Relaxed structures from a DFT study of atomic O adsorbed on α-cristobalite SiO2(101) with 4.9 Cl per nm²

They can include metastable forms and reference structures, such as a clean host or a free molecule. Learned potentials proposed many of the starting structures, and made any amorphous part.

A slab (Cl8H8O57Si32), relaxed in r2SCAN+rVV10 with the first 40 atoms held:
105
Lattice="12.8567 0 0 -2.0524 12.6918 0 0 0 26" pbc="T T F"
H 7.08 2.814 5
H 3.353 5.987 5
H -0.375 9.16 5
H 8.755 12.333 5
H 1.73 0.184 5.474
H 10.859 3.357 5.474
H 7.132 6.53 5.474
H 3.405 9.703 5.474
O 5.86 1.102 6.332
O 2.133 4.275 6.332
O 11.262 7.448 6.332
O 7.535 10.621 6.332
Si 6.589 2.542 6.355
Si 2.862 5.715 6.355
Si -0.866 8.888 6.355
Si 8.264 12.061 6.355
Si 2.254 0.294 6.843
O 9.267 0.518 6.773
Si 11.383 3.467 6.843
O 5.539 3.691 6.773
Si 7.656 6.64 6.843
O 1.812 6.864 6.773
Si 3.929 9.813 6.843
O 10.941 10.037 6.773
O 0 2.816 6.898
O 9.129 5.989 6.898
O 5.402 9.162 6.898
O 1.675 12.335 6.898
Si 5.232 0.017 7.345
O 2.383 1.84 7.29
Si 1.505 3.19 7.345
O 11.512 5.013 7.29
Si 10.634 6.363 7.345
O 7.785 8.186 7.29
Si 6.907 9.536 7.345
O 4.058 11.358 7.29
O 7.806 2.577 7.414
O 4.078 5.75 7.414
O 0.351 8.923 7.414
O 9.48 12.096 7.414
Si 9.104 1.718 7.843
Si 5.376 4.891 7.843
Si 1.648 8.064 7.841
Si 10.779 11.237 7.844
O 10.407 2.674 7.866
O 6.679 5.848 7.865
O 2.952 9.02 7.865
O -0.775 12.194 7.865
O 5.266 0.654 8.831
O 1.539 3.819 8.834
O 10.671 6.994 8.834
O 6.922 10.171 8.833
O 8.911 1.111 9.324
O 5.185 4.284 9.324
O 1.448 7.454 9.319
O 10.593 10.631 9.328
Si 4.775 0.391 10.344
O 0.34 2.118 10.404
Si 1.06 3.561 10.353
O 9.472 5.29 10.395
Si 10.195 6.731 10.352
O 5.752 8.465 10.419
Si 6.466 9.909 10.359
O 2.011 11.637 10.38
O 11.065 0.613 10.778
Si 9.59 1.27 10.783
O 3.726 1.534 10.784
O 7.339 3.787 10.78
Si 5.86 4.438 10.785
O 0.014 4.708 10.79
O 3.612 6.956 10.753
Si 2.136 7.611 10.773
O 9.149 7.873 10.799
O -0.11 10.135 10.792
Si -1.587 10.787 10.789
O 5.425 11.044 10.836
O 9.738 2.825 11.188
O 6.004 5.992 11.196
O 2.289 9.167 11.174
O -1.447 12.342 11.198
Si 12.544 0.968 11.321
Si 8.821 4.141 11.315
Si 5.085 7.308 11.318
O 7.751 9.991 11.331
Si 1.378 10.486 11.312
O 6.031 0.467 11.354
O 2.32 3.64 11.359
O 11.455 6.807 11.359
O 8.645 0.511 11.842
Si 3.588 2.76 11.832
O 4.92 3.665 11.838
Si -0.129 5.936 11.834
O 1.2 6.847 11.838
Si 9.003 9.11 11.829
O 10.336 10.012 11.847
Si 5.257 12.306 11.83
Cl 8.74 4.743 13.244
Cl 4.956 7.89 13.249
Cl 1.342 11.088 13.241
Cl 12.452 1.564 13.25
O 4.875 11.866 13.371
Cl 3.298 2.086 13.707
Cl -0.412 5.265 13.713
Cl 8.688 8.45 13.71
Cl 6.162 11.127 14.188
